Relaxed structures from a DFT study of interstitial H near the interface of orthorhombic Hf0.5Zr0.5O2(100) on amorphous Al2O3

They can include metastable forms and reference structures, such as a clean host or a free molecule. Learned potentials proposed many of the starting structures, and made any amorphous part.

A periodic cell (54 Al, 25 Hf, 181 O and 25 Zr atoms), relaxed in r2SCAN:
285
Lattice="11.3069 0 0 0.0483 11.343 0 0 0 24.4208" pbc="T T T"
O 7.117 3.966 0.018
O 6.198 1.595 0.084
O 3.631 8.18 0.137
O 7.516 8.72 0.121
O 4.514 10.767 0.112
O 1.399 3.423 0.167
O 4.694 4.486 0.238
O 8.626 6.145 0.154
O 10.075 10.112 0.364
O 9.015 2.196 0.515
O 11.141 6.478 0.503
O 1.852 11.009 0.496
Zr 6.441 11.096 0.949
Zr 1.916 1.669 1.14
Zr 8.872 4.267 1.136
Zr 4.148 6.383 1.068
Zr 11.101 8.354 1.206
Hf 1.075 5.084 1.415
Hf 9.884 0.634 1.55
Hf 5.549 3.041 1.462
Hf 7.557 7.231 1.507
Hf 3.26 9.738 1.478
O 3.796 1.822 1.795
O 8.184 10.958 1.969
O 10.656 4.054 2.072
O 1.549 8.601 2.05
O 5.94 6.178 2.23
O 9.456 7.932 2.404
O 0.426 1.139 2.493
O 2.8 5.639 2.524
O 5.103 10.211 2.48
O 7.319 3.415 2.554
O 6.074 1.218 2.7
O 3.867 8.002 2.743
O 1.639 3.399 2.779
O 8.379 5.68 2.791
O 10.593 10.271 2.848
O 0.386 6.397 3.102
O 7.109 8.546 3.113
O 2.653 10.937 3.125
O 9.405 1.763 3.226
O 4.884 3.941 3.216
Zr 4.364 0.638 3.732
Zr 8.824 9.662 3.714
Zr 11.158 2.898 3.785
Zr 2.118 7.43 3.794
Zr 6.604 5.131 3.867
Hf 7.568 1.843 4.078
Hf 3.08 4.084 4.115
Hf 9.894 6.367 4.074
Hf 5.339 8.653 4.096
Hf 0.812 10.9 4.102
O 3.179 2.017 4.62
O 0.951 8.861 4.642
O 7.724 11.116 4.624
O 10.009 4.337 4.663
O 5.451 6.612 4.7
O 0.154 1.279 5.134
O 2.422 5.823 5.13
O 9.227 8.093 5.088
O 4.696 10.389 5.128
O 6.946 3.531 5.191
O 5.809 1.302 5.37
O 1.319 3.549 5.408
O 8.104 5.83 5.383
O 3.565 8.124 5.386
O 10.369 10.37 5.426
O 8.845 2.016 5.836
O 4.352 4.282 5.844
O 11.139 6.561 5.813
O 6.633 8.846 5.81
O 2.094 11.075 5.839
Zr 1.961 1.784 6.415
Zr 8.756 4.082 6.425
Zr 4.238 6.361 6.417
Zr 11.017 8.628 6.408
Zr 6.519 10.902 6.398
Hf 9.989 0.611 6.73
Hf 0.973 5.139 6.731
Hf 7.774 7.416 6.718
Hf 3.27 9.692 6.749
Hf 5.506 2.871 6.753
O 3.8 1.701 7.295
O 10.594 3.972 7.304
O 6.095 6.243 7.255
O 1.55 8.568 7.291
O 8.33 10.808 7.309
O 0.466 1.1 7.745
O 2.744 5.649 7.719
O 7.276 3.4 7.783
O 9.536 7.94 7.765
O 5.063 10.191 7.806
O 6.162 1.144 8.039
O 8.465 5.663 7.998
O 3.916 7.946 8.008
O 10.664 10.193 8.03
O 1.624 3.379 8.059
O 9.411 1.751 8.493
O 4.908 3.967 8.494
O 0.387 6.277 8.457
O 7.176 8.497 8.46
O 2.697 10.794 8.504
Zr 6.637 5.15 9.03
Zr 2.137 7.374 9.02
Zr 4.405 0.57 9.058
Zr 11.121 2.852 9.066
Zr 8.858 9.704 9.09
Hf 0.835 10.811 9.304
Hf 7.616 1.845 9.434
Hf 3.109 3.997 9.375
Hf 9.898 6.38 9.362
Hf 5.399 8.57 9.414
O 5.38 6.527 9.832
O 3.198 1.955 9.932
O 0.941 8.8 9.913
O 10.072 4.353 10.001
O 7.718 11.163 9.973
O 0.2 1.178 10.323
O 2.449 5.718 10.253
O 7.003 3.572 10.389
O 9.313 8.1 10.42
O 4.753 10.319 10.518
O 8.072 5.875 10.56
O 10.311 10.427 10.63
O 5.746 1.336 10.722
O 1.317 3.467 10.735
O 3.535 8.05 10.673
O 6.798 8.882 11.015
O 8.896 2.01 11.174
O 4.368 4.221 11.221
O 11.131 6.592 11.189
O 2.122 10.901 11.193
Zr 1.897 1.54 11.547
Zr 8.637 4.158 11.679
Zr 4.115 6.261 11.651
Zr 11.073 8.748 11.654
Zr 6.529 10.855 11.721
Hf 0.811 5.04 11.908
Hf 7.897 7.412 11.976
Hf 3.404 9.531 12.119
Hf 10.024 0.608 12.184
Hf 5.369 2.741 12.216
O 5.925 6.818 12.35
O 10.464 4.1 12.672
O 2.365 5.917 12.746
O 8.459 10.679 12.714
O 3.45 1.976 12.757
O 1.523 8.525 12.787
O 0.41 1.625 12.954
O 7.122 3.39 13.005
O 8.342 5.707 13.127
O 9.687 8.079 13.127
O 11.136 10.353 13.105
O 6.125 0.92 13.226
O 5.21 9.795 13.191
O 3.833 7.693 13.447
O 7.394 8.27 13.826
O 9.442 1.949 13.918
O 1.379 3.871 13.911
Al 5.647 7.782 13.901
O 2.878 10.443 13.899
Al 10.983 2.959 13.966
O 4.432 3.829 14.11
Al 2.116 7.159 14.051
Al 8.677 9.512 14.094
Al 2.918 2.919 14.172
Al 1.209 9.921 14.197
Al 7.945 2.717 14.395
O 0.317 6.359 14.464
Al 10.191 7.357 14.74
Al 7.716 5.707 14.781
O 5.963 6.071 14.809
Al 6.401 0.342 14.863
Al 4.228 9.945 15.005
Al 4.494 5.177 15.202
O 1.582 8.424 15.282
O 7.771 10.548 15.275
Al 0.962 4.955 15.414
O 2.766 5.815 15.371
O 10.051 9.06 15.381
O 7.007 1.816 15.523
O 8.151 4.117 15.463
O 5.283 8.515 15.492
O 2.408 2.12 15.55
O 10.832 3.834 15.608
O 0.776 10.999 15.622
O 8.931 6.617 15.74
O 5.053 11.332 15.807
Al 1.626 0.959 16.483
O 3.252 9.917 16.521
Al 11.001 9.996 16.57
Al 9.422 3.901 16.73
Al 2.205 8.642 16.938
O 4.445 4.883 16.954
Al 6.133 8.133 16.995
Al 8.186 10.305 16.981
Al 7.357 1.975 17.221
O 1.149 5.266 17.232
O 7.861 8.616 17.329
O 9.098 2.259 17.361
Al 2.915 5.667 17.448
O 6.664 6.436 17.429
O 9.789 10.883 17.44
Al 4.314 11.004 17.488
O 0.439 1.527 17.666
Al 8.576 6.871 17.654
O 7.231 0.277 17.759
O 2.732 0.617 17.846
O 3.085 7.385 17.768
O 0.724 9.206 17.786
O 6.452 3.209 17.925
Al 5.937 4.844 17.91
O 5.365 9.423 17.91
O 9.037 5.07 18.006
O 10.332 7.193 18.244
Al 10.18 1.096 18.379
Al 0.22 5.904 18.619
O 4.987 0.274 19.04
Al 1.538 1.104 19.111
O 3.056 5.361 19.288
Al 11.324 8.41 19.264
Al 6.848 0.144 19.478
O 1.2 7.089 19.517
Al 5.047 9.212 19.591
O 0.103 0.041 19.662
O 1.632 2.846 19.749
O 5.774 4.941 19.671
O 7.979 6.799 19.723
Al 3.068 7.239 19.734
O 10.11 2.252 19.804
O 10.871 4.809 19.83
O 3.271 9.183 19.821
O 5.01 7.475 19.852
O 8.71 0.231 20.004
Al 9.038 5.148 19.975
O 9.809 8.914 20.147
Al 2.998 3.896 20.231
O 4.365 2.812 20.318
Al 6.306 6.438 20.339
Al 4.309 1.064 20.445
O 6.76 1.663 20.377
Al 0.056 3.246 20.436
O 8.036 3.769 20.352
O 6.423 10.033 20.364
O 2.593 0.502 20.488
Al 6.196 3.385 20.464
Al 8.544 2.043 20.637
Al 10.166 10.631 20.637
Al 2.213 10.162 20.803
O 0.794 9.138 20.933
Al 8.892 7.703 21.14
O 9.308 6.014 21.592
O 3.04 7.198 21.799
O 2.479 4.325 21.927
O 4.93 0.298 21.95
O 7.743 8.715 22.043
O 0.2 2.773 22.137
O 6.412 6.259 22.078
Al 6.292 10.322 22.108
O 6.13 3.531 22.279
O 8.695 2.103 22.416
O 0.467 6.434 22.412
Al 0.261 8.193 22.363
O 10.27 10.619 22.392
O 2.846 10.071 22.453
Al 2.111 5.937 22.638
O 5.313 8.894 22.565
Al 3.633 8.525 22.839
Al 1.779 3.002 22.916
O 9.873 8.034 22.903
Al 6.606 7.784 23.116
Al 3.633 0.146 23.173
Al 7.214 2.513 23.345
Al 10.068 6.04 23.295
O 2.733 1.623 23.368
Al 10.164 2.489 23.424
Al 6.031 4.995 23.405
Al 8.837 9.61 23.395
O 7.418 10.895 23.367
O 10.051 4.254 23.776
O 0.819 8.99 23.796
Al 0.234 10.719 23.801
O 11.157 1.121 24.23
O 5.921 6.692 24.333
O 2.416 5.853 24.364

A periodic cell (108 Al, 50 Hf, 362 O and 50 Zr atoms), relaxed in HSE06:
570
Lattice="11.3553 11.343 0 -11.2586 11.343 0 0 0 24.4208" pbc="T T T"
O -7.691 8.174 0.118
O 3.616 8.174 0.118
O -3.769 8.67 0.104
O 7.538 8.67 0.104
O -6.826 10.778 0.094
O 4.481 10.778 0.094
O -5.054 12.941 0.097
O 6.253 12.941 0.097
O -4.147 15.307 0.054
O 7.16 15.307 0.054
O 1.382 3.392 0.169
O -2.677 6.103 0.171
O 1.43 14.735 0.169
O -6.557 15.836 0.232
O 4.75 15.836 0.232
O -2.629 17.446 0.171
O -1.232 10.07 0.392
O 10.075 10.07 0.392
O -0.171 6.457 0.516
O -9.5 10.989 0.519
O 1.807 10.989 0.519
O -2.281 13.528 0.491
O 9.026 13.528 0.491
O -0.122 17.8 0.516
Zr -4.897 11.113 0.945
Zr 6.41 11.113 0.945
Zr -2.438 4.247 1.149
Zr 4.146 6.383 1.056
Zr -9.348 12.982 1.133
Zr 1.959 12.982 1.133
Zr -2.39 15.59 1.149
Zr 4.194 17.726 1.056
Zr -0.205 8.311 1.229
Zr -0.156 19.654 1.229
Hf 1.077 5.065 1.418
Hf 1.125 16.408 1.418
Hf -3.751 7.211 1.504
Hf -8.061 9.733 1.461
Hf 3.246 9.733 1.461
Hf -5.72 14.387 1.466
Hf 5.587 14.387 1.466
Hf -3.703 18.554 1.504
Hf -1.39 11.96 1.551
Hf 9.917 11.96 1.551
O -7.482 13.173 1.804
O 3.825 13.173 1.804
O -3.154 10.962 1.961
O 8.153 10.962 1.961
O -0.659 4.053 2.079
O 1.536 8.613 2.074
O -0.611 15.396 2.079
O 1.584 19.956 2.074
O -5.38 6.188 2.238
O 5.927 6.188 2.238
O -1.857 7.926 2.419
O -1.809 19.269 2.419
O 0.415 1.146 2.488
O 2.796 5.649 2.521
O -6.222 10.221 2.463
O 5.085 10.221 2.463
O 0.463 12.489 2.488
O 2.844 16.992 2.521
O -3.953 14.76 2.563
O 7.354 14.76 2.563
O -7.453 8.008 2.737
O 3.854 8.008 2.737
O -5.207 12.567 2.709
O 6.1 12.567 2.709
O 1.625 3.407 2.789
O -2.941 5.672 2.797
O 1.673 14.75 2.789
O -2.892 17.015 2.797
O -0.755 10.297 2.876
O -0.707 21.64 2.876
O 0.382 6.42 3.094
O -4.207 8.553 3.098
O 7.1 8.553 3.098
O -8.659 10.955 3.115
O 2.648 10.955 3.115
O 0.43 17.763 3.094
O -1.862 13.124 3.208
O 9.445 13.124 3.208
O -6.377 15.301 3.214
O 4.929 15.301 3.214
Zr -2.513 9.657 3.707
Zr 8.793 9.657 3.707
Zr -6.912 11.981 3.725
Zr 4.395 11.981 3.725
Zr -0.159 2.894 3.779
Zr 2.112 7.433 3.787
Zr -0.111 14.237 3.779
Zr 2.161 18.776 3.787
Zr -4.715 5.133 3.862
Zr -4.667 16.476 3.862
Hf 3.074 4.089 4.115
Hf -1.42 6.371 4.076
Hf -5.977 8.653 4.087
Hf 5.33 8.653 4.087
Hf -10.503 10.899 4.101
Hf 0.804 10.899 4.101
Hf -3.697 13.19 4.077
Hf 7.61 13.19 4.077
Hf 3.123 15.432 4.115
Hf -1.372 17.714 4.076
O -3.568 11.123 4.632
O 7.739 11.123 4.632
O -8.063 13.372 4.632
O 3.244 13.372 4.632
O -1.284 4.345 4.67
O -5.847 6.622 4.708
O 5.46 6.622 4.708
O 0.961 8.867 4.655
O -1.235 15.688 4.67
O 1.01 20.21 4.655
O 0.159 1.287 5.124
O 2.421 5.832 5.123
O -2.082 8.106 5.087
O -6.607 10.395 5.115
O 4.7 10.395 5.115
O 0.207 12.63 5.124
O 2.47 17.175 5.123
O -2.033 19.449 5.087
O -4.313 14.882 5.183
O 6.993 14.882 5.183
O 1.325 3.551 5.413
O -3.201 5.833 5.381
O -7.74 8.127 5.385
O 3.567 8.127 5.385
O -0.916 10.372 5.449
O -5.441 12.643 5.378
O 5.866 12.643 5.378
O 1.373 14.894 5.413
O -3.153 17.176 5.381
O -0.867 21.715 5.449
O -0.167 6.581 5.808
O -4.668 8.867 5.797
O 6.639 8.867 5.797
O -9.202 11.099 5.829
O 2.105 11.099 5.829
O -2.404 13.381 5.824
O 8.903 13.381 5.824
O -6.901 15.65 5.839
O 4.405 15.65 5.839
O -0.119 17.924 5.808
Zr -2.554 4.087 6.413
Zr 4.234 6.367 6.408
Zr -0.292 8.634 6.405
Zr -4.791 10.903 6.391
Zr 6.516 10.903 6.391
Zr -9.3 13.132 6.406
Zr 2.006 13.132 6.406
Zr -2.505 15.43 6.413
Zr 4.282 17.711 6.408
Zr -0.244 19.977 6.405
Hf 0.968 5.148 6.725
Hf -3.538 7.425 6.713
Hf -8.043 9.701 6.743
Hf 3.264 9.701 6.743
Hf -1.274 11.963 6.726
Hf 10.032 11.963 6.726
Hf -5.76 14.221 6.746
Hf 5.547 14.221 6.746
Hf 1.016 16.491 6.725
Hf -3.49 18.769 6.713
O -0.723 3.999 7.309
O -5.224 6.275 7.259
O 6.083 6.275 7.259
O 1.538 8.603 7.306
O -2.989 10.837 7.319
O 8.318 10.837 7.319
O -7.473 13.073 7.308
O 3.834 13.073 7.308
O -0.674 15.342 7.309
O 1.586 19.946 7.306
O 0.461 1.119 7.729
O 2.736 5.675 7.707
O 0.509 12.462 7.729
O 2.784 17.018 7.707
O -1.777 7.959 7.761
O -6.252 10.212 7.794
O 5.055 10.212 7.794
O -3.992 14.762 7.756
O 7.315 14.762 7.756
O -1.728 19.302 7.761
O -2.853 5.679 7.989
O -7.405 7.963 8.006
O 3.902 7.963 8.006
O -0.659 10.21 8.041
O -5.113 12.503 8.043
O 6.194 12.503 8.043
O -2.805 17.022 7.989
O -0.611 21.553 8.041
O 1.615 3.398 8.059
O 1.664 14.741 8.059
O 0.39 6.306 8.45
O 0.438 17.649 8.45
O -4.13 8.528 8.45
O 7.177 8.528 8.45
O -8.608 10.822 8.498
O 2.699 10.822 8.498
O -1.845 13.124 8.482
O 9.462 13.124 8.482
O -6.349 15.335 8.489
O 4.958 15.335 8.489
Zr -4.671 5.162 9.012
Zr 2.13 7.386 9.01
Zr -6.862 11.927 9.05
Zr 4.445 11.927 9.05
Zr -4.623 16.505 9.012
Zr 2.179 18.729 9.01
Zr -0.19 2.868 9.05
Zr -2.454 9.715 9.084
Zr 8.853 9.715 9.084
Zr -0.141 14.211 9.05
Hf -10.472 10.816 9.299
Hf 0.835 10.816 9.299
Hf 3.11 4.005 9.37
Hf -1.414 6.394 9.354
Hf -5.912 8.577 9.407
Hf 5.395 8.577 9.407
Hf -3.642 13.196 9.42
Hf 7.665 13.196 9.42
Hf 3.159 15.348 9.37
Hf -1.365 17.737 9.354
O -5.916 6.54 9.832
O 5.391 6.54 9.832
O 0.953 8.814 9.928
O -8.044 13.315 9.95
O 3.263 13.315 9.95
O 1.001 20.157 9.928
O -1.218 4.373 10.002
O -3.575 11.176 9.982
O 7.732 11.176 9.982
O -1.17 15.716 10.002
O 2.465 5.736 10.24
O 2.514 17.079 10.24
O 0.213 1.196 10.297
O 0.261 12.539 10.297
O -4.213 14.938 10.339
O 7.094 14.938 10.339
O -1.994 8.12 10.416
O -1.946 19.463 10.416
O -3.228 5.889 10.547
O -6.55 10.336 10.509
O 4.757 10.336 10.509
O -3.179 17.232 10.547
O -0.985 10.436 10.637
O 10.322 10.437 10.637
O 1.321 3.483 10.724
O -7.767 8.063 10.667
O 3.54 8.063 10.667
O -5.506 12.694 10.722
O 5.801 12.694 10.722
O 1.369 14.826 10.724
O -4.51 8.903 11.005
O 6.797 8.903 11.005
O -0.172 6.619 11.177
O -9.182 10.929 11.196
O 2.124 10.929 11.196
O -2.353 13.371 11.164
O 8.954 13.371 11.164
O -6.883 15.583 11.232
O 4.424 15.583 11.232
O -0.124 17.962 11.177
Zr -9.379 12.904 11.531
Zr 1.928 12.904 11.531
Zr 4.109 6.28 11.64
Zr 4.157 17.623 11.64
Zr -2.676 4.163 11.654
Zr -0.237 8.759 11.652
Zr -4.784 10.863 11.703
Zr 6.523 10.863 11.703
Zr -2.628 15.506 11.654
Zr -0.189 20.102 11.652
Hf 0.804 5.058 11.89
Hf 0.852 16.401 11.89
Hf -3.425 7.42 11.963
Hf -3.376 18.763 11.963
Hf -7.911 9.541 12.119
Hf 3.396 9.541 12.119
Hf -1.246 11.958 12.179
Hf 10.061 11.958 12.179
Hf -5.933 14.074 12.23
Hf 5.373 14.074 12.23
O -5.399 6.849 12.34
O 5.908 6.849 12.34
O -0.852 4.132 12.657
O 2.357 5.934 12.731
O -2.862 10.687 12.715
O 8.445 10.687 12.715
O -0.803 15.475 12.657
O 2.405 17.277 12.731
O 1.511 8.542 12.792
O -7.846 13.326 12.77
O 3.461 13.326 12.77
O 1.559 19.885 12.792
O 0.388 1.649 12.927
O 0.437 12.992 12.927
O -4.157 14.724 12.961
O 7.15 14.724 12.961
O -2.99 5.71 13.098
O -1.624 8.091 13.128
O -0.182 10.358 13.114
O -2.942 17.053 13.098
O -1.576 19.434 13.128
O -0.134 21.701 13.114
O -6.097 9.792 13.184
O 5.21 9.792 13.184
O -5.155 12.253 13.216
O 6.152 12.253 13.216
O -7.488 7.708 13.435
O 3.819 7.708 13.435
O -3.912 8.258 13.832
O 7.395 8.258 13.832
O -1.876 1.98 13.905
Al -0.339 2.989 13.946
O 1.366 3.881 13.914
Al -5.675 7.809 13.891
Al 5.632 7.809 13.891
O -8.431 10.442 13.905
O 2.876 10.441 13.905
O -1.828 13.323 13.905
Al -0.291 14.332 13.946
O 1.414 15.224 13.914
Al 2.113 7.166 14.05
Al -2.629 9.511 14.083
Al 8.678 9.511 14.083
O -6.849 15.148 14.142
O 4.458 15.148 14.142
Al 2.161 18.509 14.05
Al 2.886 2.909 14.195
Al 1.205 9.917 14.198
Al 2.935 14.252 14.195
Al 1.253 21.26 14.198
Al -3.339 14.073 14.361
Al 7.968 14.073 14.361
O 0.314 6.38 14.47
O 0.362 17.723 14.47
Al -3.623 5.748 14.745
Al -1.126 7.362 14.74
Al -3.575 17.091 14.745
Al -1.077 18.705 14.74
O -5.376 6.086 14.792
O 5.931 6.086 14.792
Al -4.856 11.67 14.844
Al 6.451 11.67 14.844
Al -7.09 9.946 15.013
Al 4.217 9.946 15.013
Al 4.475 5.181 15.204
Al 4.523 16.524 15.204
O 1.587 8.429 15.292
O -3.524 10.55 15.27
O 7.783 10.55 15.27
O 1.636 19.772 15.292
O -3.213 4.145 15.412
Al 0.965 4.971 15.405
O 2.757 5.821 15.356
O -1.268 9.059 15.402
O -3.165 15.488 15.412
Al 1.014 16.315 15.405
O 2.805 17.164 15.356
O -1.22 20.402 15.402
O -6.028 8.527 15.493
O 5.278 8.527 15.493
O -4.253 13.152 15.495
O 7.053 13.152 15.495
O -0.502 3.878 15.587
O -10.527 10.975 15.642
O 0.78 10.975 15.642
O -8.919 13.447 15.556
O 2.388 13.447 15.556
O -0.454 15.221 15.587
O -2.383 6.606 15.733
O -2.335 17.949 15.733
O -6.239 11.318 15.81
O 5.068 11.318 15.81
O -8.062 9.931 16.533
O 3.245 9.931 16.533
Al -9.596 12.244 16.513
Al 1.711 12.244 16.513
Al -0.287 9.964 16.591
Al -0.239 21.307 16.591
Al -1.938 3.995 16.654
Al -1.89 15.338 16.654
O 4.445 4.901 16.956
Al -5.182 8.151 17.001
Al 6.125 8.151 17.001
Al 2.211 8.639 16.954
Al -3.092 10.306 16.965
Al 8.215 10.306 16.965
O 4.493 16.244 16.956
Al 2.259 19.982 16.954
O 1.164 5.234 17.225
Al -3.927 13.334 17.19
Al 7.38 13.334 17.19
O 1.213 16.577 17.225
O -2.224 2.332 17.27
O -3.447 8.631 17.332
O 7.86 8.631 17.332
O -2.176 13.675 17.27
O -4.656 6.463 17.43
O -1.488 10.906 17.445
O 9.819 10.906 17.445
O -4.608 17.806 17.43
Al 2.918 5.662 17.484
Al -6.964 10.998 17.498
Al 4.343 10.998 17.498
Al 2.967 17.005 17.484
Al -2.75 6.881 17.676
Al -2.701 18.224 17.676
O 0.475 1.384 17.755
O 3.085 7.381 17.779
O 0.716 9.166 17.814
O -3.947 11.643 17.763
O 7.36 11.643 17.763
O 0.523 12.727 17.755
O 3.134 18.724 17.779
O 0.764 20.509 17.814
O -5.958 9.418 17.933
O 5.348 9.418 17.933
O -8.469 11.973 17.858
O 2.837 11.973 17.858
O -4.809 14.573 17.887
O 6.498 14.573 17.887
Al -5.318 16.207 17.911
Al 5.989 16.207 17.911
O -2.321 5.08 17.989
O -2.272 16.423 17.989
Al -1.192 1.208 18.193
Al -1.143 12.551 18.193
O -0.98 7.15 18.266
O -0.931 18.493 18.266
Al 0.21 5.849 18.6
Al 0.259 17.193 18.6
O -6.199 11.646 19.003
O 5.108 11.646 19.003
Al -9.617 12.42 19.179
Al 1.69 12.42 19.179
O 3.099 5.34 19.305
Al 0.042 8.335 19.312
O 3.147 16.683 19.305
Al 0.09 19.678 19.312
O 1.209 6.995 19.494
Al -4.373 11.447 19.474
Al 6.934 11.447 19.474
O 1.257 18.338 19.494
Al -6.315 9.214 19.616
Al 4.992 9.214 19.616
O -3.328 6.806 19.726
O -5.402 16.284 19.677
O 5.905 16.284 19.677
O -3.28 18.149 19.726
O -1.132 2.093 19.768
O 1.663 2.832 19.755
O -0.464 4.72 19.772
Al 3.05 7.24 19.766
O -8.091 9.196 19.844
O 3.216 9.196 19.844
O -1.084 13.436 19.768
O 1.711 14.175 19.755
O -0.416 16.063 19.772
Al 3.098 18.583 19.766
O -6.321 7.476 19.873
O 4.986 7.476 19.873
Al -2.273 5.134 19.959
O -10.783 11.181 19.989
O 0.524 11.181 19.989
Al -2.224 16.477 19.959
O -1.476 8.9 20.145
O -2.516 11.5 20.061
O 8.791 11.5 20.061
O -1.427 20.243 20.145
O -3.193 3.694 20.318
Al 3.037 3.877 20.251
Al -5.003 6.46 20.349
Al 6.304 6.46 20.349
O -6.822 14.178 20.337
O 4.485 14.178 20.337
O -3.145 15.037 20.318
Al 3.085 15.22 20.251
Al 0.064 3.183 20.409
O -4.911 10.018 20.365
O 6.396 10.018 20.365
Al -6.82 12.421 20.447
Al 4.487 12.421 20.447
O -4.469 12.976 20.366
O 6.838 12.976 20.366
Al 0.112 14.527 20.409
O -8.499 11.879 20.511
O 2.808 11.879 20.511
Al -4.994 14.724 20.479
Al 6.313 14.724 20.479
Al -2.678 13.306 20.643
Al 8.628 13.306 20.643
Al -1.07 10.591 20.67
Al 10.237 10.591 20.67
Al -9.255 10.235 20.753
Al 2.052 10.235 20.753
O 0.823 8.935 20.979
O 0.872 20.278 20.979
Al -2.402 7.695 21.15
Al -2.354 19.038 21.15
O -1.988 5.99 21.568
O -1.939 17.333 21.568
O 3.034 7.168 21.813
O 3.082 18.511 21.813
O 2.494 4.29 21.941
O 2.542 15.634 21.941
O -3.567 8.712 22.039
O 7.74 8.712 22.039
O -6.266 11.642 21.972
O 5.041 11.642 21.972
O 0.195 2.751 22.121
O -4.889 6.259 22.086
Al -4.997 10.297 22.116
Al 6.31 10.297 22.116
O 0.243 14.094 22.121
O -4.841 17.602 22.086
O -5.036 14.872 22.291
O 6.271 14.872 22.291
Al 0.266 8.113 22.416
O -8.526 10.091 22.422
O 2.781 10.091 22.422
O -1.02 10.558 22.422
O 10.287 10.558 22.422
O -2.536 13.407 22.411
O 8.771 13.407 22.411
Al 0.314 19.456 22.416
O 0.464 6.355 22.451
O 0.512 17.698 22.451
O -6.013 8.89 22.566
O 5.294 8.89 22.566
Al 2.122 5.9 22.652
Al 2.17 17.243 22.652
Al -7.716 8.548 22.809
Al 3.591 8.548 22.809
Al 1.77 2.974 22.917
O -1.446 7.981 22.902
Al 1.819 14.317 22.917
O -1.397 19.324 22.902
Al -4.714 7.782 23.117
Al 6.593 7.782 23.117
Al -7.628 11.481 23.109
Al 3.679 11.481 23.109
Al -1.25 5.998 23.296
Al -1.201 17.341 23.296
Al -1.135 2.466 23.426
Al -2.467 9.576 23.413
Al 8.84 9.576 23.413
O -3.892 10.861 23.404
O 7.415 10.861 23.404
O -8.543 12.94 23.391
O 2.764 12.94 23.391
Al -3.978 13.846 23.396
Al -1.087 13.809 23.426
Al 7.329 13.846 23.396
Al -5.205 16.33 23.415
Al 6.102 16.33 23.415
O -1.272 4.222 23.783
O 0.805 8.936 23.84
Al 0.235 10.673 23.828
O -1.224 15.565 23.783
O 0.854 20.279 23.84
Al 0.283 22.016 23.828
O -0.177 1.09 24.236
O -0.129 12.434 24.236
O -5.384 6.685 24.341
O 5.923 6.685 24.341
O 2.425 5.826 24.378
O 2.473 17.169 24.378
